Relaxed point defects in Ba2Lu2O5 (Ima2)

Each is one defect in a periodic cell, named by the atoms that it adds and removes. Nearby atoms may have rearranged, and its site needn't be the most stable one. Unless it was free, the lattice is the bulk crystal's, which may come from another functional.

O in place of one Lu atom (Ba20Lu19O51, charge -3), loosely relaxed in r2SCAN:
90
Lattice="-8.2748 3.1561 9.1983 8.2748 3.1561 9.1983 -8.2748 9.4683 -3.0661" pbc="T T T"
O -2.39 3.68 -0.287
O -6.045 9.884 -0.24
Lu -8.373 9.45 -0.092
Ba -6.532 6.246 -0.025
O -0.448 1.567 1.474
O -8.088 7.931 1.506
O -4.173 8.641 2.198
O -5.969 5.916 2.78
O -2.306 5.981 2.885
Lu -8.22 6.3 3.038
Ba -10.069 9.267 3.009
Ba -6.53 9.657 3.001
Ba -1.829 3.32 3.07
Lu -4.167 6.814 3.24
O -0.233 1.572 4.52
O -8.077 7.884 4.544
O -8.549 11.054 4.485
O 0.115 4.776 4.567
O -0.189 7.867 4.557
O -4.163 7.231 5.287
O -12.421 11.693 5.288
O -6.064 9.899 5.788
O -2.232 9.87 5.767
O -10.558 9.086 5.865
Lu -0.019 3.17 6.036
O -5.962 3.646 6.033
O -2.323 3.619 5.953
Lu 4.132 3.685 6.012
Lu -8.295 9.51 6.041
Ba -6.463 12.493 5.965
Ba -1.823 12.471 5.955
O 2.202 2.818 6.124
Ba -9.952 6.483 6.123
Ba 1.678 6.459 6.137
Lu -0.011 9.509 6.054
Ba -1.861 6.237 6.197
Lu -4.149 9.143 6.197
Lu -4.144 2.708 6.328
Lu -12.424 9.877 6.314
Ba -6.376 6.256 6.435
O -8.52 4.702 7.616
O 0.132 4.716 7.628
O -0.219 7.923 7.634
O -8.164 7.975 7.632
O 0.18 11.036 7.6
O -8.49 11.056 7.577
O 4.141 4.036 8.216
O -4.151 8.912 8.196
O -12.415 10.411 8.351
O 2.272 6.75 8.961
O -2.132 6.089 9.125
O -5.976 12.105 9.051
Lu -8.172 12.588 9.123
Ba -1.807 3.384 9.188
Ba -6.433 3.451 9.198
O -6.341 6.022 9.158
Lu -8.428 6.311 9.169
Lu 0.103 6.32 9.17
Ba -10.032 9.413 9.176
Ba -6.401 9.394 9.215
Ba -1.908 9.408 9.238
O -2.29 12.108 9.154
O -10.446 12.926 9.197
Lu 4.117 5.846 9.263
Lu -12.413 12.256 9.347
Lu -4.142 13.009 9.337
O -3.21 5.426 9.951
O 0.296 4.735 10.673
O -8.269 7.853 10.727
O -0.068 7.854 10.709
O -8.385 11.068 10.711
O -7.977 14.174 10.685
O 4.132 5.352 11.327
O -4.157 13.528 11.378
Ba -6.411 6.195 11.942
Ba -1.836 6.143 12.095
O -6.003 9.683 12.101
O -2.255 9.702 12.111
Lu -8.306 9.456 12.223
Ba -6.486 12.43 12.24
Ba -10.03 12.792 12.164
Ba 1.803 6.462 12.26
Lu -4.13 9.02 12.765
O -4.154 6.966 12.95
O -8 14.227 13.726
O -0.087 7.924 13.763
O -4.141 8.999 14.858
O -6.024 12.216 15.126
O -2.217 5.943 15.239
Lu 0.023 6.331 15.249

O in place of one Lu atom (Ba20Lu19O51, charge -5), loosely relaxed in r2SCAN:
90
Lattice="-8.2748 3.1561 9.1983 8.2748 3.1561 9.1983 -8.2748 9.4683 -3.0661" pbc="T T T"
O -2.313 3.616 -0.222
O -6.037 9.846 -0.236
Lu -8.439 9.399 -0.087
O -0.424 1.556 1.492
O -8.126 7.924 1.517
O -8.548 11 1.467
O -4.137 8.695 2.184
O -5.972 5.898 2.666
O -2.305 5.896 2.658
Ba -1.796 3.309 3.029
Lu -4.136 6.765 3.037
Ba -6.544 9.665 2.959
Lu -8.22 6.304 3.052
Lu -0.051 6.306 3.054
Ba -10.078 9.237 3.078
O 0.027 4.725 4.54
O -8.589 11.036 4.502
O -7.953 7.877 4.56
O -0.327 7.879 4.559
O -4.133 7.176 5.043
O -12.412 11.665 5.36
O -6.055 9.924 5.726
O -2.218 9.924 5.723
O -10.524 9.064 5.932
Lu -4.137 9.102 5.896
Lu -0.047 3.165 6.041
O -2.351 3.628 6.049
Ba -6.467 12.483 5.954
Ba -1.808 12.485 5.954
O -5.921 3.631 6.059
Lu 4.14 3.65 6.091
Ba -9.954 6.432 6.08
Ba 1.683 6.437 6.083
Lu -8.233 9.487 6.055
Lu -0.045 9.485 6.058
O 2.163 2.814 6.168
Lu -4.135 2.658 6.378
Lu -12.411 9.824 6.364
Ba -6.247 6.271 6.478
Ba -2.011 6.268 6.458
O -8.44 4.692 7.616
O 0.165 4.689 7.619
O -8.081 7.925 7.627
O -0.191 7.924 7.626
O -8.471 11.065 7.555
O 0.199 11.067 7.555
O -4.147 8.381 7.727
O 4.138 3.96 8.344
O -12.413 10.335 8.407
O 2.319 6.771 8.989
O -10.508 13.002 8.959
Ba -9.935 9.365 9.148
Ba 1.657 9.363 9.147
O -5.941 12.03 9.104
O -2.335 12.021 9.104
Lu -8.114 12.555 9.111
Ba -6.493 3.339 9.199
Ba -1.783 3.34 9.197
O -6.258 5.912 9.198
O -2.017 5.915 9.192
Lu -8.359 6.278 9.165
Lu 0.083 6.28 9.164
Lu 4.142 5.835 9.264
Ba -2.198 9.13 9.303
Ba -6.093 9.158 9.294
Lu -12.41 12.223 9.325
Lu -4.135 12.994 9.355
O 0.419 4.714 10.691
O -8.142 7.854 10.712
O -0.13 7.853 10.71
O -4.156 8.412 10.683
O -8.419 11.078 10.715
O -8.003 14.158 10.665
O 4.141 5.34 11.343
O -4.138 13.494 11.406
Ba -6.328 6.211 11.948
Ba -1.929 6.212 11.977
Ba 1.802 6.467 12.223
Ba -10.005 12.818 12.159
Ba -6.473 12.394 12.28
O -6.111 9.799 12.51
O -2.163 9.792 12.491
Lu -4.137 8.944 12.662
O -4.135 6.828 13.135
O -0.037 7.869 13.727
O -7.962 14.193 13.701
O -4.137 8.91 14.994
O -6.028 12.226 15.137
Lu 0.05 6.324 15.24
O -2.162 5.965 15.363

O in place of one Lu atom (Ba20Lu19O51, charge -2, atomic moments summing to 0.9 μB), loosely relaxed in r2SCAN:
90
Lattice="-8.2748 3.1561 9.1983 8.2748 3.1561 9.1983 -8.2748 9.4683 -3.0661" pbc="T T T"
O -2.34 3.643 -0.262
O -6.046 9.868 -0.234
Lu -8.359 9.452 -0.082
Ba -6.538 6.26 -0.029
O -0.391 1.573 1.483
O -8.09 7.929 1.514
O -4.16 8.641 2.183
O -5.976 5.899 2.761
O -2.306 5.96 2.898
Lu -8.216 6.299 3.034
Ba -10.066 9.27 3.015
Ba -6.517 9.671 3.01
Ba -1.833 3.307 3.053
Lu -4.17 6.805 3.213
O -0.212 1.571 4.532
O -8.557 11.072 4.515
O 0.11 4.78 4.562
O -8.048 7.868 4.553
O -0.196 7.867 4.551
O -4.165 7.236 5.254
O -12.41 11.683 5.299
O -6.047 9.906 5.812
O -2.235 9.884 5.768
O -2.327 3.603 5.937
O -10.539 9.085 5.884
Lu -0.032 3.173 6.038
O -5.952 3.63 5.992
Lu 4.135 3.692 6.032
Lu -8.267 9.493 6.046
Ba -6.456 12.493 5.979
Ba -1.81 12.491 5.981
O 2.191 2.85 6.135
Ba -1.854 6.229 6.095
Ba -9.941 6.468 6.14
Ba 1.669 6.45 6.123
Lu -0.02 9.502 6.06
Lu -4.138 9.128 6.21
Lu -4.143 2.69 6.327
Lu -12.427 9.851 6.312
Ba -6.355 6.246 6.404
O -8.456 4.703 7.632
O 0.043 4.728 7.648
O -0.264 7.903 7.633
O -8.126 7.961 7.636
O -8.493 11.046 7.578
O 0.166 11.024 7.612
O 4.146 4.039 8.23
O -4.126 8.848 8.208
O -12.418 10.386 8.348
O 2.253 6.738 8.972
O -6.002 12.139 9.028
O -2.283 6.123 9.098
O -2.288 12.13 9.131
Lu -8.206 12.596 9.114
O -10.491 12.989 9.056
Ba -1.772 3.268 9.18
Ba -6.443 3.402 9.208
Lu 4.13 5.856 9.25
O -6.252 6.002 9.202
Lu -8.37 6.311 9.172
Lu 0.131 6.337 9.16
Ba -10.029 9.386 9.168
Ba -6.371 9.396 9.213
Ba -1.905 9.455 9.243
Lu -12.416 12.242 9.333
Lu -4.148 13.014 9.331
O -3.283 5.546 9.87
O 0.218 4.754 10.655
O -0.127 7.835 10.71
O -8.241 7.858 10.72
O -8.429 11.083 10.7
O 4.129 5.35 11.308
O -4.16 13.513 11.377
Ba -6.421 6.206 12.016
O -6.009 9.715 12.102
O -2.252 9.713 12.125
Lu -8.305 9.46 12.204
Ba -6.496 12.433 12.239
Ba -10.047 12.8 12.195
Ba -1.788 6.183 12.25
Ba 1.826 6.458 12.266
Lu -4.135 9.038 12.765
O -4.143 6.98 12.963
O 0.254 4.714 13.74
O -8.001 14.221 13.731
O -0.096 7.908 13.757
O -4.141 9.01 14.868
O -6.04 12.204 15.148
O -2.2 5.973 15.222
Lu 0.056 6.33 15.273

O in place of one Lu atom (Ba20Lu19O51, charge -4, atomic moments summing to 0.9 μB), loosely relaxed in r2SCAN:
90
Lattice="-8.2748 3.1561 9.1983 8.2748 3.1561 9.1983 -8.2748 9.4683 -3.0661" pbc="T T T"
O -2.309 3.616 -0.24
O -6.042 9.839 -0.24
Lu -8.432 9.403 -0.085
O -0.414 1.561 1.488
O -8.128 7.92 1.515
O -8.522 11.008 1.469
O -4.138 8.684 2.186
O -5.982 5.904 2.691
O -2.296 5.904 2.691
Lu -8.224 6.3 3.044
Lu -0.047 6.301 3.042
Ba -6.542 9.662 2.971
Ba -1.8 3.308 3.051
Lu -4.139 6.765 3.064
Ba -10.086 9.24 3.071
O -8.606 11.043 4.507
O 0.057 4.738 4.55
O -7.992 7.866 4.561
O -0.284 7.867 4.559
O -4.133 7.189 5.074
O -12.411 11.686 5.347
O -6.063 9.917 5.716
O -2.209 9.915 5.71
O -10.53 9.063 5.933
Lu -4.136 9.117 5.925
Lu -0.052 3.164 6.046
O -5.927 3.631 6.01
O -2.347 3.629 5.996
Ba -6.465 12.483 5.957
Ba -1.811 12.486 5.955
Lu 4.139 3.629 6.107
Ba -9.964 6.436 6.084
Ba 1.687 6.442 6.086
Lu -8.24 9.49 6.055
Lu -0.034 9.49 6.056
O 2.153 2.826 6.21
Lu -4.136 2.674 6.36
Ba -6.282 6.268 6.423
Ba -1.972 6.266 6.399
Lu -12.412 9.842 6.352
O -8.404 4.703 7.626
O 0.117 4.703 7.633
O -8.081 7.936 7.633
O -0.194 7.937 7.634
O -8.474 11.068 7.553
O 0.197 11.067 7.556
O -4.138 8.477 7.79
O 4.138 3.99 8.347
O -12.411 10.347 8.397
O 2.307 6.768 8.968
O -10.504 12.998 8.951
Ba -9.947 9.376 9.148
Ba 1.672 9.377 9.145
O -5.942 12.033 9.12
O -2.333 12.026 9.12
Lu -8.118 12.557 9.112
Ba -6.493 3.332 9.203
Ba -1.78 3.323 9.2
O -6.249 5.939 9.19
O -2.029 5.938 9.182
Lu -8.372 6.291 9.166
Lu 0.097 6.296 9.165
Lu 4.14 5.851 9.282
Ba -6.126 9.17 9.299
Ba -2.152 9.165 9.303
Lu -12.41 12.228 9.328
Lu -4.135 13.005 9.356
O 0.407 4.721 10.686
O -8.142 7.846 10.714
O -0.135 7.846 10.71
O -4.142 8.225 10.701
O -8.418 11.075 10.712
O -8.026 14.163 10.665
O 4.138 5.357 11.355
O -4.139 13.5 11.405
Ba -6.352 6.189 11.976
Ba -1.907 6.195 12.007
Ba 1.803 6.467 12.25
Ba -10.007 12.813 12.167
Ba -6.466 12.393 12.27
O -6.068 9.764 12.423
O -2.201 9.766 12.413
Lu -4.133 8.875 12.67
O -4.136 6.76 13.156
O -0.064 7.882 13.738
O -7.944 14.199 13.706
O -4.139 8.889 14.92
O -6.022 12.222 15.136
Lu 0.052 6.321 15.245
O -2.155 5.97 15.398

Ba in place of one O atom (Ba21Lu20O49, charge +2), loosely relaxed in r2SCAN:
90
Lattice="-8.2748 3.1561 9.1983 8.2748 3.1561 9.1983 -8.2748 9.4683 -3.0661" pbc="T T T"
O -2.217 3.478 -0.101
Lu -8.408 9.457 -0.033
Lu -3.993 8.788 0.573
O 0.027 1.55 1.514
O -8.096 7.922 1.504
O -4.128 8.563 2.626
O -6.026 5.891 2.964
O -2.279 5.862 2.977
Lu -0.045 6.318 3.028
Ba 1.741 3.112 3.125
Ba -1.801 3.277 3.056
Ba -10.066 9.314 3.106
Ba -6.528 9.624 3.084
Ba -1.761 9.633 3.128
Lu -4.147 6.655 3.452
O -0.162 1.56 4.536
O -8.435 11.02 4.538
O 0.208 4.757 4.573
O -8.126 7.829 4.598
O -0.182 7.838 4.596
O -12.413 11.86 5.437
O -4.149 7.1 5.514
O -6.022 9.903 5.887
O -2.276 9.901 5.872
Ba -15.044 12.555 5.949
O 2.222 2.798 6.002
O -6.039 3.49 5.987
O -2.267 3.497 5.966
O -10.545 9.112 5.99
Lu 0.026 3.147 6.057
Ba -6.529 6.113 6.138
Ba -1.766 6.116 6.141
Ba 1.779 6.463 6.128
Lu -8.216 9.417 6.101
Lu -0.066 9.419 6.106
Ba -1.878 12.502 6.102
Lu -4.15 9.081 6.234
Ba -6.423 12.509 6.159
Lu 4.113 3.594 6.293
Lu -4.149 2.717 6.384
Lu -12.422 9.939 6.364
O 0.15 4.687 7.647
O -8.445 10.999 7.634
O 0.134 11.012 7.644
O -8.462 4.676 7.656
O -8.05 7.887 7.657
O -0.258 7.903 7.655
O 4.121 4.091 8.34
O -4.154 8.952 8.317
O -12.432 10.351 8.423
Ba -1.513 3.108 9.026
O -5.874 5.928 9.001
O 2.22 6.695 9.04
O -2.279 12.284 9.011
O -2.42 5.957 9.063
O -6.061 12.297 9.067
O -10.627 12.998 9.07
Lu -8.228 6.285 9.172
Lu -0.025 6.305 9.168
Lu -4.163 7.108 9.217
Ba -10.023 9.25 9.16
Ba 1.739 9.326 9.184
Ba -1.759 9.636 9.232
Ba -6.543 9.696 9.227
Lu -8.334 12.636 9.16
Lu 4.121 5.901 9.396
Lu -4.169 13.072 9.443
Ba -4.141 4.333 10.331
O 0.094 4.734 10.685
O -8.088 7.843 10.719
O -0.209 7.846 10.721
O -8.531 11.064 10.7
O -4.166 7.233 11.318
O 4.115 5.404 11.435
O -4.149 13.505 11.503
O -6.035 9.876 12.064
O -2.277 9.863 12.06
Lu 0.015 9.47 12.227
Ba -1.783 6.27 12.301
Ba 1.762 6.418 12.255
Ba -6.529 12.486 12.25
Lu -4.158 9.051 12.412
O 0.135 4.723 13.747
O -8.159 14.185 13.739
O -0.238 7.913 13.771
O -4.155 8.57 14.45
O -2.271 5.943 15.193
Lu -0.057 6.308 15.25
O -6.039 12.301 15.192
Ba -1.799 9.599 15.333

Ba in place of one O atom (Ba21Lu20O49, charge +4), loosely relaxed in r2SCAN:
90
Lattice="-8.2748 3.1561 9.1983 8.2748 3.1561 9.1983 -8.2748 9.4683 -3.0661" pbc="T T T"
O -2.178 3.178 -0.085
Ba -6.419 6.257 0.035
Lu -8.597 9.442 -0.036
O -8.034 7.995 1.481
O 0.119 1.516 1.577
O -4.161 8.641 2.278
O -2.493 6.102 2.376
Ba -1.881 3.345 2.985
O -6.061 5.983 2.955
Lu -8.279 6.363 2.985
Ba 1.602 3.317 3.126
Ba -10.089 9.306 3.148
Ba -6.521 9.632 3.081
Lu -4.222 6.807 3.33
Ba -1.89 9.865 3.32
O -0.22 1.578 4.503
O -0.046 4.838 4.492
O -0.26 7.924 4.54
O -8.459 11.068 4.549
O -8.138 7.878 4.561
O -4.093 7.206 5.382
O -12.389 11.896 5.503
O 2.197 2.798 5.792
O -6.022 9.862 5.922
O -6.023 3.507 6.009
O -2.295 3.566 5.975
O -2.287 9.95 6.029
Lu -0.068 3.168 6.05
Ba -6.481 6.164 6.062
Ba 1.733 6.531 6.073
O -10.555 9.037 6.06
Lu -8.236 9.452 6.082
Lu -0.036 9.485 6.147
Ba -6.487 12.471 6.094
Ba -1.873 12.597 6.069
Lu 4.05 3.666 6.215
Ba -1.791 6.188 6.234
Lu -4.136 2.737 6.433
Lu -4.151 9.06 6.362
Lu -12.392 9.981 6.388
O -8.391 4.683 7.622
O 0.197 4.717 7.61
O -7.993 7.8 7.617
O -0.228 7.928 7.643
O -8.461 10.996 7.662
O 0.278 11.071 7.681
Ba -12.807 13.332 8.2
O 4.039 4.021 8.284
O -4.189 8.638 8.414
O -12.283 10.63 8.419
Ba -6.694 3.095 8.906
Ba -10.003 8.775 8.857
O 2.297 6.793 8.972
O -2.384 12.206 8.971
Ba -1.629 3.284 9.131
Lu -8.213 12.697 9.138
O -10.573 13.073 9.104
O -5.867 5.692 9.225
O -2.272 5.9 9.19
Lu -8.087 6.165 9.173
Lu 0.079 6.336 9.156
Ba -6.533 9.625 9.195
Ba -1.796 9.553 9.205
O -6.069 12.201 9.235
Lu 4.082 5.804 9.374
Lu -4.125 6.803 9.401
Lu -4.208 13.07 9.492
Lu -10.996 11.242 10.06
O -8.183 7.868 10.649
O -8.894 11.151 10.629
O 0.246 4.77 10.693
O -0.13 7.902 10.678
O 4.073 5.368 11.428
O -4.189 7.111 11.498
O -4.144 13.519 11.552
O -6.172 9.811 12.01
O -2.304 9.828 12.024
Lu -8.449 9.567 12.145
Ba -1.714 6.297 12.225
Ba 1.812 6.502 12.271
Ba -6.544 12.516 12.271
Lu -4.214 9.057 12.373
O -0.167 7.956 13.735
O -8.222 14.225 13.73
O 0.178 4.733 13.767
O -4.217 8.671 14.424
O -2.286 6.098 15.161
Lu -0.023 6.348 15.208
O -6.028 12.375 15.181
Ba -1.775 9.504 15.252

Ba in place of one O atom (Ba21Lu20O49, charge -2, atomic moments summing to 0.7 μB), loosely relaxed in r2SCAN:
90
Lattice="-8.2748 3.1561 9.1983 8.2748 3.1561 9.1983 -8.2748 9.4683 -3.0661" pbc="T T T"
O -2.185 3.478 -0.275
O -5.929 9.613 -0.238
Lu -8.289 9.473 -0.043
O -0.204 1.612 1.53
O -8.028 7.947 1.516
O -4.135 8.533 2.279
O -5.96 5.831 2.938
O -2.313 5.828 2.931
Lu -8.128 6.387 3.032
Lu -0.144 6.386 3.032
Ba -6.456 9.771 2.994
Ba -1.866 3.245 3.05
Ba -10.109 9.297 3.082
Ba 1.571 3.359 3.199
Lu -4.135 6.721 3.257
O -0.097 1.607 4.553
O 0.048 4.828 4.617
O -7.97 7.928 4.557
O -0.302 7.927 4.556
O -8.598 11.07 4.566
O -4.133 7.336 5.227
O -12.411 11.494 5.323
O -5.979 10.066 5.731
O -2.29 10.064 5.723
O -5.979 3.522 5.806
O -2.293 3.525 5.806
Lu -0.123 3.172 6.125
Lu 4.14 3.621 6.149
Ba -6.39 6.152 6.07
Ba -1.881 6.152 6.073
Lu -4.135 9.218 6.116
Lu -8.147 9.496 6.085
Lu -0.123 9.495 6.084
O 2.102 3.014 6.217
Ba -9.942 6.438 6.156
Ba 1.671 6.437 6.154
O -10.356 9.068 6.213
Lu -12.41 9.608 6.234
Lu -4.136 2.806 6.408
O -8.329 11.055 7.624
O 0.059 11.054 7.625
O -8.183 4.727 7.69
O -0.086 4.728 7.69
O -7.852 7.925 7.659
O -0.415 7.925 7.658
O -4.134 8.811 8.144
O 4.14 4.055 8.284
O -12.408 9.982 8.37
O 2.192 6.636 8.928
Lu -4.135 6.87 8.887
Ba -9.945 9.281 9.05
Ba 1.676 9.282 9.049
O -10.616 12.769 8.956
Ba 1.777 3.161 9.071
Ba 6.502 3.159 9.072
Ba -6.469 3.19 9.222
Ba -1.801 3.188 9.222
Lu 4.141 5.905 9.22
Lu -8.167 6.321 9.201
Lu -0.101 6.321 9.202
O -6.029 12.232 9.237
O -2.245 12.23 9.23
Lu -8.257 12.629 9.155
Ba -6.414 9.599 9.349
Ba -1.855 9.597 9.35
Lu -12.409 11.777 9.42
Lu -4.136 13.082 9.366
O -5.968 6.04 9.491
O -2.301 6.039 9.488
O 0.209 4.769 10.73
O -8.205 7.917 10.72
O -0.065 7.918 10.72
O -8.519 11.102 10.713
O 4.139 5.356 11.247
Ba -4.135 5.07 11.272
O -4.134 13.696 11.332
Ba 1.869 6.403 12.247
O -6.145 9.713 12.198
O -2.128 9.712 12.193
Ba -10.089 12.926 12.192
Ba -6.437 12.454 12.279
Ba -1.565 6.516 12.4
Lu -4.136 9.209 12.645
O 0.1 4.762 13.753
O -0.045 7.984 13.815
O -7.946 14.226 13.766
O -4.135 8.792 14.716
Lu 0.127 6.327 15.323
O -2.097 6.171 15.414
O -6.189 12.223 15.412

Ba in place of one O atom (Ba21Lu20O49, charge -4), relaxed in r2SCAN:
90
Lattice="-8.2748 3.1561 9.1983 8.2748 3.1561 9.1983 -8.2748 9.4683 -3.0661" pbc="T T T"
O -5.923 9.623 -0.072
Lu -8.251 9.463 -0.034
Lu -4.136 8.527 0.371
O -0.17 1.607 1.542
O -8.035 7.928 1.517
O -4.135 8.781 2.495
Ba -1.911 3.284 3.036
Lu -8.127 6.379 3.037
Lu -0.144 6.379 3.038
Ba -10.101 9.29 3.023
Ba -6.477 9.76 3.04
Lu -4.135 6.734 3.114
Ba 1.554 3.351 3.21
O -6.018 5.877 3.297
O -2.252 5.876 3.297
O -8.06 7.962 4.539
O -0.212 7.961 4.538
O -0.119 1.606 4.56
O 0.114 4.818 4.639
O -8.653 11.074 4.577
O -12.411 11.438 5.084
O -4.135 7.409 5.175
O -5.999 3.549 5.738
O -2.274 3.55 5.735
O -6.019 10.072 5.798
O -2.248 10.069 5.792
Ba -6.349 6.185 5.982
Ba -1.922 6.186 5.983
Lu -12.409 9.589 6.024
Lu -0.145 3.177 6.136
Lu -4.134 9.236 6.111
Lu -8.189 9.497 6.091
Lu -0.079 9.496 6.089
Lu 4.139 3.642 6.164
Ba -9.923 6.405 6.162
Ba 1.652 6.404 6.159
O -10.377 9.003 6.178
Ba -14.655 12.62 6.192
Ba -10.164 12.618 6.196
Lu -4.136 2.852 6.276
O 2.102 3.009 6.254
O -7.846 7.911 7.649
O -0.42 7.91 7.648
O -8.414 11.067 7.619
O 0.145 11.066 7.618
O -8.113 4.703 7.717
O -0.158 4.703 7.717
O -12.41 10.365 7.935
O -4.135 8.731 8.13
O 4.14 4.08 8.3
O -10.409 6.553 8.87
O 2.142 6.553 8.871
Lu -4.135 6.767 8.851
Ba -10.083 9.259 8.98
Ba 1.812 9.258 8.976
Ba 1.766 3.191 9.087
Ba 6.512 3.19 9.087
O -10.623 12.776 9.122
Lu 4.141 5.965 9.235
Lu -8.15 6.314 9.198
Lu -0.117 6.314 9.198
O -6.067 12.196 9.205
O -2.209 12.192 9.197
Lu -8.296 12.621 9.164
Ba -6.454 9.57 9.32
Ba -1.816 9.566 9.32
Lu -4.136 12.987 9.318
O -5.941 6.079 9.619
O -2.325 6.084 9.619
O 0.174 4.765 10.741
O -8.294 7.912 10.718
O 0.027 7.912 10.717
O -8.513 11.083 10.715
O 4.139 5.245 11.205
O -4.135 13.745 11.218
Ba -4.135 5.027 11.423
O -6.151 9.631 12.141
O -2.121 9.624 12.132
Ba 1.916 6.44 12.234
Ba -6.445 12.448 12.222
Ba -10.069 12.917 12.238
Ba -1.55 6.509 12.406
Lu -4.136 9.336 12.677
O 0.121 4.764 13.758
O -0.111 7.976 13.837
O -7.893 14.231 13.775
O -4.135 8.806 14.736
Lu 0.147 6.334 15.334
O -6.167 12.157 15.372
O -2.098 6.166 15.455

Ba in place of one O atom (Ba21Lu20O49, charge +3, atomic moments summing to 0.3 μB), relaxed in r2SCAN:
90
Lattice="-8.2748 3.1561 9.1983 8.2748 3.1561 9.1983 -8.2748 9.4683 -3.0661" pbc="T T T"
O -2.22 3.268 -0.212
Ba -6.433 6.31 0.033
Lu -8.516 9.47 -0.043
O -0.162 1.574 1.516
O -8.117 7.964 1.492
O -2.48 6.073 2.405
O -4.098 8.581 2.473
O -6.058 5.973 2.947
Ba -1.864 3.318 2.959
Ba -6.483 9.63 2.971
Ba 1.607 3.234 3.095
Ba -10.074 9.316 3.111
Ba -1.854 9.888 3.303
Lu -4.203 6.721 3.414
O -0.288 1.602 4.51
O -0.042 4.826 4.492
O -0.249 7.909 4.531
O -8.429 11.066 4.526
O -8.123 7.87 4.552
O -4.103 7.124 5.472
O -12.41 11.873 5.504
O 2.193 2.823 5.803
O -5.994 9.871 5.922
Lu -0.047 3.174 6.037
O -6.013 3.529 6.003
O -10.541 9.056 6.028
Lu -8.194 9.461 6.036
O -2.298 9.934 5.996
O -2.29 3.569 6.063
Ba -6.51 6.161 6.072
Ba 1.732 6.522 6.081
Lu -0.055 9.472 6.137
Ba -6.474 12.471 6.094
Ba -1.899 12.597 6.105
Lu 4.055 3.665 6.216
Ba -1.776 6.175 6.242
Lu -4.144 9.034 6.349
Lu -4.143 2.736 6.444
Lu -12.385 9.965 6.402
O -8.39 4.683 7.62
O 0.208 4.725 7.617
O -7.99 7.826 7.591
O -0.247 7.921 7.638
O -8.436 11.009 7.633
O 0.178 11.049 7.655
O 4.034 4.049 8.275
O -4.189 8.65 8.412
O -12.23 10.587 8.44
Ba -9.967 8.863 8.829
Ba -6.719 3.108 8.984
O 2.277 6.813 8.977
O -2.363 12.208 9.012
Ba -1.607 3.267 9.079
Lu -8.134 6.197 9.15
Lu -8.234 12.685 9.147
O -2.292 5.888 9.169
Lu 0.067 6.348 9.162
Ba -6.524 9.634 9.191
Ba -1.791 9.584 9.209
O -6.062 12.207 9.229
O -5.917 5.722 9.263
Lu 4.079 5.843 9.345
O -10.529 13.064 9.27
Lu -4.139 6.807 9.385
Lu -4.194 13.075 9.482
Lu -11.038 11.222 10.142
O -8.179 7.874 10.634
O -8.896 11.11 10.615
O 0.217 4.764 10.696
O -0.146 7.89 10.689
Ba -4.344 3.868 11.107
O 4.079 5.364 11.393
O -4.184 7.123 11.478
O -4.146 13.53 11.543
O -6.159 9.847 11.995
Lu -8.431 9.539 12.14
O -2.313 9.819 12.056
Ba -1.72 6.298 12.249
Lu -0.01 9.507 12.189
Ba 1.806 6.489 12.259
Ba -6.538 12.519 12.273
Lu -4.226 9.053 12.374
O -0.164 7.941 13.739
O -8.195 14.231 13.742
O 0.215 4.728 13.777
O -4.224 8.669 14.426
O -2.274 6.11 15.147
Lu 0 6.348 15.222
Ba -1.791 9.517 15.241
O -6.031 12.367 15.216

Ba in place of one O atom (Ba21Lu20O49, charge -1, atomic moments summing to 0.3 μB), relaxed in r2SCAN:
90
Lattice="-8.2748 3.1561 9.1983 8.2748 3.1561 9.1983 -8.2748 9.4683 -3.0661" pbc="T T T"
O -2.174 3.467 -0.241
O -5.898 9.686 -0.194
Lu -8.285 9.48 -0.037
O -0.138 1.622 1.539
O -8.048 7.945 1.518
O -4.135 8.578 2.345
O -5.959 5.848 2.88
O -2.315 5.844 2.873
Ba -1.859 3.256 3.032
Lu -8.141 6.367 3.03
Lu -0.133 6.366 3.03
Ba -6.49 9.748 3.014
Ba -10.099 9.266 3.091
Ba 1.579 3.315 3.251
Lu -4.135 6.727 3.266
O -0.14 1.609 4.558
O 0.032 4.809 4.614
O -7.994 7.906 4.571
O -0.278 7.905 4.569
O -8.599 11.059 4.566
O -4.133 7.318 5.251
O -12.41 11.572 5.359
O -5.994 10.059 5.718
O -2.275 10.058 5.711
O -5.943 3.57 5.908
O -2.326 3.566 5.901
Lu -0.135 3.172 6.135
Ba -6.406 6.177 6.094
Ba -1.865 6.175 6.096
Lu -4.134 9.232 6.097
Lu -8.161 9.488 6.094
Lu -0.108 9.487 6.093
O 2.108 2.986 6.164
Lu 4.14 3.612 6.176
Ba -9.952 6.432 6.161
Ba 1.682 6.431 6.158
O -10.375 9.072 6.211
Ba -14.78 12.622 6.156
Ba -10.04 12.623 6.157
Lu -12.41 9.659 6.261
Lu -4.135 2.715 6.387
O -8.359 11.055 7.633
O 0.088 11.054 7.633
O -8.234 4.717 7.694
O -0.035 4.717 7.693
O -7.861 7.933 7.67
O -0.408 7.931 7.668
O -4.134 8.933 8.144
O 4.14 4.056 8.292
O -12.408 10.033 8.388
Lu -4.135 6.98 8.845
O 2.181 6.626 8.962
O -10.646 12.839 9
Ba 1.781 3.156 9.092
Ba 6.498 3.155 9.093
Ba -9.962 9.265 9.074
Ba 1.692 9.266 9.074
Lu 4.14 5.908 9.235
Lu -8.149 6.316 9.197
Lu -0.12 6.316 9.196
O -6.041 12.255 9.161
O -2.233 12.254 9.156
Lu -8.261 12.636 9.161
O -5.897 5.959 9.304
O -2.373 5.956 9.298
Ba -6.438 9.636 9.334
Ba -1.831 9.635 9.334
Lu -4.136 13.071 9.339
Lu -12.409 11.811 9.482
O 0.143 4.78 10.738
O -8.16 7.89 10.729
O -0.11 7.89 10.728
O -8.498 11.1 10.715
Ba -4.132 5.091 11.157
O 4.139 5.367 11.261
O -4.135 13.633 11.326
Ba 1.863 6.414 12.228
O -6.139 9.707 12.192
O -2.135 9.707 12.186
Ba -10.056 12.905 12.213
Ba -6.447 12.423 12.287
Ba -1.578 6.47 12.449
Lu -4.136 9.205 12.642
O 0.143 4.766 13.757
O -0.03 7.964 13.811
O -7.945 14.215 13.764
O -4.135 8.757 14.698
Lu 0.14 6.329 15.334
O -2.103 6.143 15.361
O -6.171 12.227 15.41
